Relaxed surfaces of CuC18O18N18Rb17 (C2)

Miller indices refer to the conventional cell with roughly a = 21.3 Å, b = 13.6 Å, c = 8.1 Å, beta = 85.8°. A slab's termination, or an adsorbate's site, needn't be the most stable one. Unless it was free, the lattice is the bulk crystal's, which may come from another functional.

A (001) slab (36 C, 2 Cu, 36 N, 36 O and 34 Rb atoms), relaxed in r2SCAN with the first 70 atoms held:
144
Lattice="12.6723 0 0 5.2844 11.5179 0 0 0 31.1722" pbc="T T F"
O 9.063 3.861 12.183
Rb 11.746 4.157 12.202
N 7.107 2.729 12.319
Rb 15.512 9.051 12.288
C 7.817 3.877 12.43
O 5.071 1.73 12.463
C 5.764 2.812 12.523
N 5.129 3.987 12.736
N 7.268 5.071 12.841
C 5.881 5.109 12.895
O 5.297 6.219 13.056
N 1.183 0.268 13.214
C 13.124 1.398 13.343
O 13.743 2.527 13.271
Rb 12.255 11.326 13.475
N 11.777 1.397 13.56
Rb 2.552 5.102 13.644
Cu 8.695 6.201 13.56
O 6.551 9.544 13.56
C 5.862 10.618 13.56
O 9.929 0.081 13.849
C 11.213 0.173 13.777
N 17.22 10.555 13.905
O 10.095 9.297 14.064
C 10.861 8.303 14.224
N 10.317 7.027 14.279
N 12.194 8.519 14.383
C 12.997 7.451 14.597
C 11.173 6.029 14.69
O 14.27 7.63 14.657
Rb 3.262 1.193 14.831
N 12.512 6.196 14.801
Rb 9.28 2.576 14.918
O 10.668 4.89 14.937
Rb 4.939 7.901 15.196
Rb 12.867 3.421 15.976
O 6.89 1.623 16.134
Rb 8.246 8.632 16.084
N 6.938 3.901 16.201
Rb 14.269 10.023 16.25
C 6.258 2.735 16.262
C 6.222 5.05 16.337
O 2.954 3.825 16.371
C 4.244 3.867 16.403
N 4.857 5.073 16.374
O 6.849 6.159 16.438
N 4.911 2.69 16.463
Rb 15.069 6.488 17.223
O 7.776 11.294 17.334
N 0.503 0.867 17.387
C 6.493 11.228 17.425
C 11.83 0.782 17.573
O 11.138 1.861 17.573
Rb 9.162 4.941 17.573
N 5.917 10.001 17.573
C 17.234 9.989 17.72
O 16.639 8.851 17.811
N 16.477 11.112 17.759
Rb 5.293 0.218 17.922
O 9.02 7.552 18.707
N 12.982 7.866 18.682
C 12.19 8.963 18.742
C 10.29 7.659 18.809
N 10.838 8.909 18.772
O 12.766 10.119 18.774
Rb 2.414 2.419 18.896
N 11.035 6.529 18.944
C 12.379 6.661 18.884
O 13.126 5.623 19.012
Rb 6.19 7.313 19.062
Rb 9.623 1.108 7.55
N 7.346 4.374 7.909
C 6.697 5.55 8.137
O 7.384 6.631 8.13
O 7.316 2.128 8.204
C 6.665 3.241 8.202
Rb 8.411 9.091 8.16
Rb 13.507 4.059 8.395
N 5.373 5.615 8.434
N 5.341 3.222 8.512
C 4.716 4.427 8.533
O 3.442 4.461 8.699
Rb 15.684 7.222 8.924
O 11.485 2.28 9.295
C 12.211 1.21 9.407
N 0.886 1.335 9.389
N 11.563 0.023 9.516
C 1.605 0.179 9.503
O 2.882 0.238 9.47
Rb 9.376 5.075 9.625
C 4.954 10.431 9.708
N 6.314 10.477 9.672
Rb 5.678 0.602 9.768
O 4.389 9.316 9.932
O 9.435 7.824 10.421
N 11.456 6.785 10.526
C 10.709 7.928 10.513
O 13.542 5.877 10.566
C 12.803 6.933 10.574
N 13.41 8.145 10.62
N 11.251 9.174 10.582
C 12.607 9.242 10.685
Rb 6.516 7.546 10.833
Rb 2.998 2.756 10.871
O 13.151 10.39 10.86
Rb 9.452 1.164 11.193
Rb 8.687 10.243 11.898
Rb 8.942 1.024 19.083
Rb 8.451 10.05 20.115
O 8.35 3.58 20.286
Rb 15.027 8.852 20.337
N 6.46 2.331 20.409
Rb 11.141 3.999 20.391
O 4.508 1.206 20.599
C 7.127 3.491 20.607
C 5.144 2.313 20.746
O 5.924 9.429 20.892
N 0.749 0.185 21.082
N 4.461 3.396 21.213
N 6.533 4.584 21.204
C 5.36 10.522 21.216
C 12.707 1.317 21.328
O 13.34 2.438 21.333
C 5.166 4.545 21.43
N 11.361 1.311 21.543
Rb 12.086 10.811 21.502
C 10.782 0.089 21.698
N 16.772 10.454 21.713
O 9.503 0.023 21.804
Rb 14.156 5.326 21.757
O 4.584 5.589 21.834
Cu 7.799 5.755 21.94
O 12.879 8.136 22.066
C 11.721 7.707 22.373
N 10.686 8.596 22.482
N 11.57 6.372 22.606
N 9.213 6.746 22.638
C 9.435 8.111 22.619
Rb 2.789 1.27 22.732
O 8.44 8.891 22.708
C 10.316 5.922 22.751
O 10.094 4.687 22.937
Rb 8.993 2.396 23.031
Rb 5.813 7.969 23.126

A (100) slab (36 C, 2 Cu, 36 N, 36 O and 34 Rb atoms), relaxed in r2SCAN with the first 96 atoms held:
144
Lattice="8.0464 0 0 0 13.6837 0 0 0 38.2363" pbc="T T F"
Rb 0.699 2.842 12.434
O 2.223 12.197 12.431
N 3.533 6.384 12.637
O 5.981 1.643 12.749
C 7.583 5.909 12.682
N 7.712 7.255 12.686
C 3.492 7.739 12.665
Rb 4.836 10.87 12.686
Rb 3.263 0.788 13.798
O 3.263 4.447 13.798
N 7.286 5.183 13.798
C 3.263 5.729 13.798
C 7.286 7.911 13.798
N 3.263 8.46 13.798
O 7.286 9.187 13.798
Cu 7.286 13.159 13.798
O 0.546 1.643 14.848
C 6.989 5.909 14.915
N 6.861 7.255 14.911
C 3.034 7.739 14.932
Rb 1.691 10.87 14.91
N 2.994 6.384 14.96
Rb 5.827 2.842 15.163
O 4.303 12.197 15.166
N 7.874 13.339 15.656
C 0.225 0.957 15.867
Rb 5.494 9.701 15.92
Rb 1.507 4.068 15.977
O 6.837 5.293 16.038
O 2.864 8.375 16.038
N 4.458 0.462 16.323
C 4.324 12.793 16.297
O 7.586 11.308 16.677
C 7.739 12.558 16.796
N 0.249 1.54 17.089
Rb 0.267 7.599 17.27
N 4.206 12.036 17.428
C 4.312 1.077 17.519
Rb 4.325 6.109 17.508
O 4.435 2.354 17.596
N 7.809 13.097 18.043
C 8.014 0.745 18.158
O 1.72 5.217 18.539
C 4.093 12.72 18.589
N 4.028 0.388 18.659
Rb 7.021 3.925 18.694
Rb 3.265 9.517 18.671
O 5.821 8.123 18.909
O 7.992 1.282 19.327
Rb 6.792 10.767 19.542
Rb 2.501 2.675 19.566
C 1.673 5.879 19.647
N 1.738 7.23 19.577
O 4.046 12.059 19.698
C 5.798 7.587 20.078
N 6.004 6.255 20.193
O 1.332 9.196 20.641
C 1.455 7.918 20.718
Rb 1.442 12.951 20.728
N 1.56 5.194 20.809
Rb 5.5 0.757 20.966
N 5.517 8.382 21.147
C 6.074 5.716 21.44
O 6.227 4.467 21.559
C 1.443 5.951 21.94
N 1.309 7.304 21.913
O 2.902 1.533 22.198
O 6.976 12.135 22.198
Rb 0.272 2.859 22.317
Rb 4.26 10.91 22.26
C 5.541 7.799 22.369
N 5.938 6.497 22.58
O 1.463 5.356 23.071
Rb 7.986 9.684 23.074
N 6.952 0.413 23.325
C 2.732 0.897 23.304
Rb 4.076 4.028 23.326
C 6.824 12.751 23.321
N 2.773 13.226 23.276
O 5.221 8.485 23.389
C 6.526 1.069 24.438
N 2.503 1.619 24.438
O 6.526 2.346 24.438
Cu 6.526 6.317 24.438
Rb 2.503 7.629 24.438
O 2.503 11.288 24.438
N 6.526 12.025 24.438
C 2.503 12.57 24.438
Rb 0.931 4.028 25.55
O 7.832 8.485 25.487
N 6.101 0.413 25.551
C 2.274 0.897 25.571
C 6.229 12.751 25.555
N 2.234 13.226 25.6
O 3.543 5.356 25.805
Rb 5.067 9.684 25.802
N 4.624 8.423 7.892
Rb 4.501 11.518 7.87
C 4.591 7.262 8.133
Rb 5.469 3.189 8.206
O 5.403 0.523 8.376
O 4.575 6.08 8.452
O 0.38 3.324 8.724
C 1.454 3.337 9.281
C 5.821 0.247 9.533
N 6.303 12.678 9.764
N 2.499 3.396 9.857
Rb 2.06 6.247 10.135
N 2.796 11.871 10.117
N 5.746 1.207 10.523
Rb 6.123 8.373 10.454
C 6.734 12.371 10.989
C 2.502 12.087 11.238
O 7.132 11.195 11.254
Rb 5.02 4.075 11.542
O 7.752 5.291 11.576
O 3.666 8.378 11.568
Rb 1.136 9.585 11.672
C 6.12 0.84 11.753
N 6.664 13.287 12.033
N 7.149 6.445 26.203
C 7.693 7.682 26.484
Rb 4.631 2.743 26.564
O 2.101 1.536 26.668
Rb 0.746 10.916 26.694
O 6.061 12.133 26.661
O 6.681 4.353 26.982
C 3.265 5.246 26.999
C 7.079 5.529 27.248
N 0.021 8.049 27.714
Rb 7.689 1.531 27.783
N 2.97 5.029 28.12
Rb 3.707 13.089 28.101
N 3.267 10.238 28.379
N 7.51 5.836 28.473
C 7.992 7.089 28.704
C 4.312 10.179 28.955
O 5.387 10.166 29.512
O 1.192 12.922 29.784
O 0.364 7.365 29.861
Rb 0.297 10.031 30.031
C 1.176 0.42 30.103
N 1.143 1.581 30.344
Rb 1.266 4.677 30.367

A (001) slab (36 C, 2 Cu, 36 N, 36 O and 34 Rb atoms), relaxed in r2SCAN with the first 67 atoms held:
144
Lattice="12.6723 0 0 5.2844 11.5179 0 0 0 31.8441" pbc="T T F"
C 7.817 3.877 12.322
O 5.071 1.73 12.355
C 5.764 2.812 12.415
N 5.129 3.987 12.629
N 7.268 5.071 12.733
C 5.881 5.109 12.787
O 5.297 6.219 12.948
N 1.183 0.268 13.107
C 13.124 1.398 13.235
O 13.743 2.527 13.163
Rb 12.255 11.326 13.368
N 11.777 1.397 13.452
Rb 2.552 5.102 13.536
Cu 8.695 6.201 13.452
O 6.551 9.544 13.452
C 5.862 10.618 13.452
O 9.929 0.081 13.741
C 11.213 0.173 13.669
N 17.22 10.555 13.797
O 10.095 9.297 13.956
C 10.861 8.303 14.117
N 10.317 7.027 14.171
N 12.194 8.519 14.275
C 12.997 7.451 14.489
O 14.27 7.63 14.549
C 11.173 6.029 14.582
Rb 3.262 1.193 14.724
N 12.512 6.196 14.693
Rb 9.28 2.576 14.81
O 10.668 4.89 14.829
Rb 4.939 7.901 15.089
Rb 12.867 3.421 15.868
O 6.89 1.623 16.026
Rb 8.246 8.632 15.976
N 6.938 3.901 16.094
Rb 14.269 10.023 16.142
C 6.258 2.735 16.154
C 6.222 5.05 16.229
O 2.954 3.825 16.264
C 4.244 3.867 16.295
N 4.857 5.073 16.266
O 6.849 6.159 16.33
N 4.911 2.69 16.355
Rb 15.069 6.488 17.116
O 7.776 11.294 17.227
N 0.503 0.867 17.279
C 6.493 11.228 17.318
C 11.83 0.782 17.465
O 11.138 1.861 17.465
Rb 9.162 4.941 17.465
N 5.917 10.001 17.465
C 17.234 9.989 17.612
O 16.639 8.851 17.703
N 16.477 11.112 17.651
Rb 5.293 0.218 17.814
O 9.02 7.552 18.6
N 12.982 7.866 18.575
C 12.19 8.963 18.635
C 10.29 7.659 18.701
N 10.838 8.909 18.664
O 12.766 10.119 18.666
Rb 2.414 2.419 18.788
N 11.035 6.529 18.836
C 12.379 6.661 18.776
O 13.126 5.623 18.904
Rb 6.19 7.313 18.954
Rb 8.999 0.94 19.062
O 9.09 5.934 7.462
C 8.247 5.099 7.919
N 8.624 3.785 7.983
Rb 8.555 8.575 8.02
Rb 14.743 10.853 8.21
Rb 11.363 4.531 8.324
O 8.001 1.646 8.432
C 7.69 2.892 8.384
N 7.035 5.547 8.353
N 6.432 3.264 8.769
C 6.166 4.605 8.802
Rb 3.223 6.875 8.769
O 8.397 11.419 9.146
O 5.041 4.986 9.283
C 7.124 11.434 9.291
N 1.209 1.109 9.388
N 6.476 10.228 9.375
O 4.459 9.179 9.539
C 5.128 10.283 9.533
C 12.55 1.092 9.626
Rb 5.78 0.558 9.653
N 17.112 11.443 9.69
O 11.931 2.195 9.789
O 13.609 5.87 10.161
N 13.487 8.145 10.225
Rb 3.199 2.975 10.306
C 12.875 6.921 10.263
N 11.536 6.767 10.396
C 10.782 7.898 10.527
C 12.69 9.22 10.48
O 9.516 7.807 10.579
N 11.347 9.149 10.608
O 13.262 10.375 10.61
Rb 6.651 7.333 10.676
Rb 9.483 1.397 10.925
Rb 8.695 10.273 11.729
Rb 11.769 4.175 11.858
Rb 15.558 9.184 11.913
N 7.109 2.729 12.224
O 9.075 3.858 12.174
Rb 8.233 10.041 19.74
O 8.433 3.545 20.142
Rb 11.216 3.857 20.109
Rb 15.2 8.804 20.102
N 6.503 2.362 20.316
C 7.194 3.518 20.401
O 4.512 1.319 20.535
C 5.169 2.417 20.59
N 4.509 3.569 20.904
N 6.619 4.68 20.875
O 5.701 9.572 20.866
C 5.247 4.698 21.06
C 5.191 10.68 21.234
N 0.691 0.284 21.252
Rb 14.452 5.341 21.384
O 4.699 5.797 21.375
Rb 12.2 10.748 21.359
Cu 7.916 5.835 21.578
N 16.564 10.691 21.609
C 12.772 1.425 21.686
O 13.497 2.492 21.785
C 10.719 0.364 21.901
O 9.45 0.421 22.042
N 11.453 1.516 22.022
O 13.086 7.963 22.113
N 9.327 6.767 22.364
C 11.902 7.597 22.355
C 9.623 8.119 22.39
N 10.902 8.529 22.406
O 8.663 8.953 22.394
C 10.363 5.895 22.594
N 11.653 6.262 22.591
Rb 3.064 0.571 22.697
O 10.058 4.667 22.784
Rb 6.002 7.932 22.924
Rb 8.391 2.665 22.973
Rb 12.227 3.639 23.961

A (001) slab (36 C, 2 Cu, 36 N, 36 O and 34 Rb atoms), relaxed in r2SCAN with the first 67 atoms held:
144
Lattice="12.6723 0 0 5.2844 11.5179 0 0 0 31.8441" pbc="T T F"
C 7.817 3.877 12.322
O 5.071 1.73 12.355
C 5.764 2.812 12.415
N 5.129 3.987 12.629
N 7.268 5.071 12.733
C 5.881 5.109 12.787
O 5.297 6.219 12.948
N 1.183 0.268 13.107
C 13.124 1.398 13.235
O 13.743 2.527 13.163
Rb 12.255 11.326 13.368
N 11.777 1.397 13.452
Rb 2.552 5.102 13.536
Cu 8.695 6.201 13.452
O 6.551 9.544 13.452
C 5.862 10.618 13.452
O 9.929 0.081 13.741
C 11.213 0.173 13.669
N 17.22 10.555 13.797
O 10.095 9.297 13.956
C 10.861 8.303 14.117
N 10.317 7.027 14.171
N 12.194 8.519 14.275
C 12.997 7.451 14.489
O 14.27 7.63 14.549
C 11.173 6.029 14.582
Rb 3.262 1.193 14.724
N 12.512 6.196 14.693
Rb 9.28 2.576 14.81
O 10.668 4.89 14.829
Rb 4.939 7.901 15.089
Rb 12.867 3.421 15.868
O 6.89 1.623 16.026
Rb 8.246 8.632 15.976
N 6.938 3.901 16.094
Rb 14.269 10.023 16.142
C 6.258 2.735 16.154
C 6.222 5.05 16.229
O 2.954 3.825 16.264
C 4.244 3.867 16.295
N 4.857 5.073 16.266
O 6.849 6.159 16.33
N 4.911 2.69 16.355
Rb 15.069 6.488 17.116
O 7.776 11.294 17.227
N 0.503 0.867 17.279
C 6.493 11.228 17.318
C 11.83 0.782 17.465
O 11.138 1.861 17.465
Rb 9.162 4.941 17.465
N 5.917 10.001 17.465
C 17.234 9.989 17.612
O 16.639 8.851 17.703
N 16.477 11.112 17.651
Rb 5.293 0.218 17.814
O 9.02 7.552 18.6
N 12.982 7.866 18.575
C 12.19 8.963 18.635
C 10.29 7.659 18.701
N 10.838 8.909 18.664
O 12.766 10.119 18.666
Rb 2.414 2.419 18.788
N 11.035 6.529 18.836
C 12.379 6.661 18.776
O 13.126 5.623 18.904
Rb 6.19 7.313 18.954
Rb 8.999 0.94 19.062
O 9.08 5.938 7.459
C 8.241 5.102 7.92
N 8.616 3.789 7.986
Rb 8.554 8.581 8.021
Rb 14.741 10.851 8.215
Rb 11.353 4.536 8.333
O 7.998 1.651 8.433
C 7.682 2.896 8.387
N 7.031 5.548 8.364
N 6.423 3.264 8.771
C 6.158 4.602 8.803
Rb 3.215 6.878 8.772
O 8.394 11.416 9.146
O 5.031 4.987 9.276
C 7.12 11.432 9.292
N 1.207 1.108 9.389
N 6.471 10.227 9.375
O 4.453 9.181 9.542
C 5.124 10.284 9.534
C 12.548 1.093 9.627
Rb 5.775 0.56 9.655
N 17.109 11.444 9.691
O 11.93 2.197 9.79
O 13.603 5.87 10.161
N 13.482 8.146 10.225
Rb 3.193 2.976 10.311
C 12.87 6.922 10.264
N 11.53 6.768 10.398
C 10.777 7.899 10.53
C 12.686 9.222 10.481
O 9.511 7.809 10.584
N 11.342 9.15 10.61
O 13.257 10.376 10.61
Rb 6.648 7.344 10.682
Rb 9.485 1.395 10.931
Rb 8.695 10.278 11.733
Rb 11.769 4.176 11.864
Rb 15.55 9.183 11.92
N 7.109 2.729 12.223
O 9.076 3.859 12.174
Rb 8.24 10.049 19.757
O 8.432 3.545 20.137
Rb 11.213 3.863 20.118
Rb 15.197 8.8 20.107
N 6.504 2.359 20.304
C 7.192 3.515 20.395
O 4.514 1.312 20.518
C 5.17 2.41 20.58
N 4.508 3.559 20.903
N 6.616 4.674 20.874
O 5.701 9.569 20.862
C 5.244 4.69 21.06
N 0.687 0.283 21.244
C 5.191 10.677 21.231
Rb 14.448 5.341 21.391
O 4.695 5.787 21.376
Rb 12.19 10.739 21.362
Cu 7.913 5.825 21.582
N 16.564 10.684 21.612
C 12.763 1.423 21.674
O 13.486 2.494 21.768
C 10.715 0.356 21.899
O 9.446 0.409 22.041
N 11.445 1.511 22.013
O 13.085 7.945 22.106
N 9.326 6.75 22.369
C 11.901 7.58 22.351
C 9.623 8.104 22.387
N 10.902 8.512 22.399
O 8.663 8.936 22.388
C 10.362 5.88 22.603
N 11.653 6.246 22.593
Rb 3.045 0.68 22.7
O 10.057 4.653 22.8
Rb 6.008 7.936 22.926
Rb 8.385 2.654 22.971
Rb 12.234 3.626 23.969

A (111) slab (36 C, 2 Cu, 36 N, 36 O and 34 Rb atoms), relaxed in r2SCAN with the first 59 atoms held:
144
Lattice="12.6723 0 0 4.8018 13.7856 0 0 0 28.768" pbc="T T F"
C 12.19 10.305 11.949
C 0.452 1.011 11.963
N 10.838 10.278 12.004
N 11.777 1.135 12.14
Rb 15.069 7.408 12.155
C 6.222 5.722 12.271
N 4.857 5.763 12.287
Rb 8.234 11.861 12.318
N 1.183 0.017 12.516
N 12.982 9.378 12.539
Rb 9.28 2.885 12.558
O 9.02 9.137 12.742
N 6.938 4.71 12.83
C 10.29 9.283 12.762
Rb 12.867 4.188 12.926
C 11.213 0.266 13.029
O 2.954 4.747 13.012
C 4.244 4.799 13.014
Rb 11.773 13.58 12.996
O 9.929 0.234 13.141
Rb 6.19 9.149 13.169
Rb 3.262 1.71 13.292
Rb 9.162 6.354 13.339
C 12.379 8.515 13.404
Rb 15.03 11.04 13.356
N 11.035 8.443 13.53
C 5.379 13.054 13.477
C 6.258 3.797 13.558
N 4.911 3.877 13.748
N 16.737 13.204 13.795
O 6.89 2.818 14.101
O 13.126 7.746 14.112
O 6.068 12.18 14.103
O 9.612 12.273 14.656
O 11.138 3.85 15.132
C 10.378 11.559 15.365
N 11.712 11.826 15.369
N 13.176 2.933 15.56
O 4.814 9.184 15.628
C 11.83 2.972 15.761
Rb 2.414 5.073 15.883
Rb 8.985 0.351 16.01
Cu 8.212 9.462 16.049
Rb 11.263 7.01 16.134
N 6.785 8.126 16.122
C 5.398 8.188 16.144
O 13.787 11.264 16.109
O 2.491 2.016 16.152
N 9.834 10.553 16.152
C 12.515 11.083 16.164
C 1.208 2.014 16.265
O 8.581 6.758 16.291
Rb 5.293 2.717 16.373
Rb 4.457 11.797 16.39
C 7.335 6.915 16.483
N 11.192 2.115 16.603
N 4.646 7.183 16.668
Rb 7.764 12.908 16.686
Rb 14.742 8.618 16.757
O 10.043 7.727 8.04
C 10.847 7.057 8.715
N 12.173 7.395 8.772
O 16.675 13.434 8.803
N 5.941 12.295 9.034
O 5.379 4.74 9.128
C 4.603 12.405 9.232
Rb 2.76 0.686 9.297
Rb 11.686 2.445 9.312
Rb 14.162 9.622 9.329
Cu 8.718 4.934 9.414
N 7.316 3.6 9.525
C 5.938 3.691 9.529
N 10.352 5.98 9.475
C 13 6.636 9.515
O 14.268 6.873 9.504
Rb 10.538 11.86 9.505
Rb 5.024 7.319 9.592
C 6.586 11.279 9.628
O 7.871 11.251 9.569
O 9.103 2.234 9.712
C 7.849 2.375 9.822
N 16.558 11.441 9.906
N 5.156 2.65 9.97
Rb 8.393 8.458 10.064
Rb 2.724 4.321 10.164
N 7.11 1.327 10.282
N 12.56 5.641 10.347
N 5.947 10.292 10.339
Rb 14.386 13.356 10.329
C 5.771 1.524 10.392
C 11.225 5.42 10.369
C 4.592 10.427 10.45
O 5.06 0.568 10.901
O 3.951 9.52 11.116
O 1.064 1.887 11.239
O 10.744 4.623 11.238
O 12.756 11.249 11.272
O 6.845 6.685 11.71
Rb 8.915 3.981 16.819
N 0.632 1.099 17.092
N 6.625 5.919 17.061
C 10.693 9.989 17.075
N 12.03 10.179 17.056
C 11.95 1.179 17.221
C 5.283 6.106 17.18
O 4.595 5.188 17.767
O 11.352 0.304 17.955
O 10.189 9.227 17.96
O 7.452 1.959 18.104
O 13.285 6.469 18.06
O 6.371 11.193 18.479
C 6.813 0.999 18.693
C 12.649 5.535 18.689
N 5.468 1.13 18.842
N 11.301 5.655 18.846
Rb 2.94 2.688 18.897
Rb 14.571 11.844 18.852
C 5.727 10.205 18.998
N 4.365 10.273 19.014
N 12.323 13.71 19.11
N 13.365 4.484 19.154
Rb 8.75 7.287 19.156
O 3.56 0.069 19.503
C 4.841 0.093 19.482
N 6.427 9.153 19.488
O 9.413 4.617 19.606
C 10.701 4.655 19.561
O 15.119 9.189 19.597
C 3.734 9.251 19.659
Rb 6.657 4.456 19.756
Rb 12.428 8.943 19.753
C 11.638 12.761 19.835
Rb 9.686 1.619 19.925
C 12.703 3.571 19.935
Rb 2.828 6.185 19.902
Rb 5.64 13.618 19.859
Rb 8.676 10.745 19.998
C 5.717 8.173 20.121
N 10.312 12.875 20.073
N 11.383 3.691 20.206
N 4.384 8.283 20.329
O 12.259 11.748 20.276
O 13.345 2.58 20.402
O 6.316 7.118 20.507

A (20-1) slab (36 C, 2 Cu, 36 N, 36 O and 34 Rb atoms), relaxed in r2SCAN with the first 61 atoms held:
144
Lattice="13.6837 0 0 6.8419 13.8112 0 0 0 28.0858" pbc="T T F"
C 7.805 5.727 11.916
N 6.454 5.822 11.921
N 13.221 10.062 11.942
C 0.933 1.05 12.028
N 13.271 1.129 12.129
O 4.488 4.743 12.287
Rb 10.841 11.83 12.257
Rb 14.417 4.746 12.427
C 5.765 4.763 12.43
N 1.659 0 12.511
Cu 7.367 0 12.511
O 11.338 0 12.511
C 12.614 0 12.511
Rb 10.825 2.777 12.539
Rb 11.009 6.317 12.502
Rb 4.167 7.494 12.52
N 15.332 9.052 12.452
Rb 17.667 11.035 12.483
N 8.49 4.76 12.57
C 12.607 9.049 12.592
Rb 7.575 9.065 12.595
O 11.33 9.068 12.735
Rb 3.999 1.981 12.765
N 6.429 12.683 12.893
C 7.775 12.761 12.994
N 6.38 3.749 13.08
N 13.296 7.989 13.101
C 14.647 8.085 13.106
C 7.733 3.813 13.2
O 8.391 11.799 13.592
O 15.309 7.201 13.776
O 8.328 2.955 13.937
N 14.028 12.755 14.149
O 5.198 0.024 14.186
O 12.15 4.545 14.489
O 5.56 8.94 14.641
O 16.059 11.784 14.577
C 12.726 12.846 14.589
C 14.809 11.79 14.771
Rb 9.655 0.706 15.108
C 12.787 3.584 15.064
N 14.141 3.632 15.077
C 6.097 8.025 15.369
Rb 9.758 9.87 15.429
N 12.144 11.92 15.387
Rb 6.085 11.792 15.516
O 2.395 2.565 15.61
Rb 6.054 2.565 15.61
N 12.065 2.565 15.61
C 14.797 2.565 15.61
Rb 2.774 5.363 15.574
N 7.428 8.068 15.601
N 14.27 10.874 15.62
Rb 9.616 13.579 15.646
Rb 12.927 7.15 15.705
N 5.302 7.022 15.834
Rb 16.6 9.071 15.792
C 12.938 10.917 15.852
N 14.141 1.498 16.143
Rb 9.655 4.425 16.112
C 12.787 1.546 16.157
O 12.269 8.77 8.537
O 5.566 3.941 8.704
O 18.974 13.391 8.754
C 12.904 7.75 8.942
N 14.262 7.752 8.888
Rb 16.574 9.403 9.066
C 19.632 12.39 9.172
N 7.307 12.45 9.199
C 6.098 2.965 9.308
Rb 5.728 6.636 9.292
C 14.909 6.636 9.29
O 16.195 6.63 9.32
Rb 2.784 0.268 9.363
Rb 13.04 2.073 9.432
Rb 9.644 4.717 9.397
Rb 12.892 11.278 9.362
N 12.184 6.694 9.463
N 7.429 2.981 9.557
N 18.932 11.291 9.618
C 7.972 11.354 9.634
N 5.309 1.902 9.678
N 14.247 5.503 9.691
O 9.254 11.385 9.723
C 12.9 5.61 9.834
Rb 9.891 8.653 9.848
Rb 3.082 3.967 9.858
C 5.986 10.237 10.036
N 7.339 10.198 9.999
Rb 16.618 13.205 10.158
C 7.955 2.024 10.341
C 5.884 0.936 10.419
O 12.272 4.623 10.4
O 5.364 9.21 10.53
O 9.204 2.023 10.558
O 12.045 13.716 10.739
N 7.178 1.01 10.889
O 15.162 10.838 11.049
O 8.466 6.611 11.242
O 1.552 2.002 11.411
C 14.572 9.987 11.809
C 7.988 7.138 16.377
C 5.878 6.1 16.644
O 9.242 7.159 16.582
O 12.404 10.005 16.587
O 12.153 0.591 16.752
N 7.222 6.145 16.974
O 5.173 5.173 17.143
O 8.341 2.177 17.348
O 15.244 7.142 17.742
O 8.409 11.606 17.652
C 7.725 1.243 17.98
N 6.369 1.286 18.039
N 6.356 10.784 18.144
C 14.62 6.122 18.25
N 13.268 6.188 18.334
C 7.704 10.713 18.254
O 18.058 9.69 18.365
O 4.441 0.187 18.498
C 5.728 0.198 18.54
N 8.454 0.246 18.539
O 11.35 4.985 18.471
Rb 14.473 9.778 18.542
Rb 4.1 3.037 18.592
C 12.624 5.008 18.609
N 15.341 5.046 18.639
C 5.632 9.722 18.598
Rb 17.71 12.484 18.599
Rb 0.998 0.47 18.751
Rb 10.776 2.324 18.79
Cu 7.601 6.428 18.785
Rb 10.947 11.336 18.831
Rb 10.694 7.565 18.947
N 8.346 9.726 18.946
N 13.269 3.891 19.008
C 14.624 3.958 19.091
N 13.233 12.948 19.072
C 14.591 13.026 19.106
Rb 3.97 6.898 19.184
N 6.21 8.697 19.276
C 7.547 8.745 19.423
O 1.578 2.969 19.563
O 15.25 12.079 19.646
O 8.123 7.727 20.028
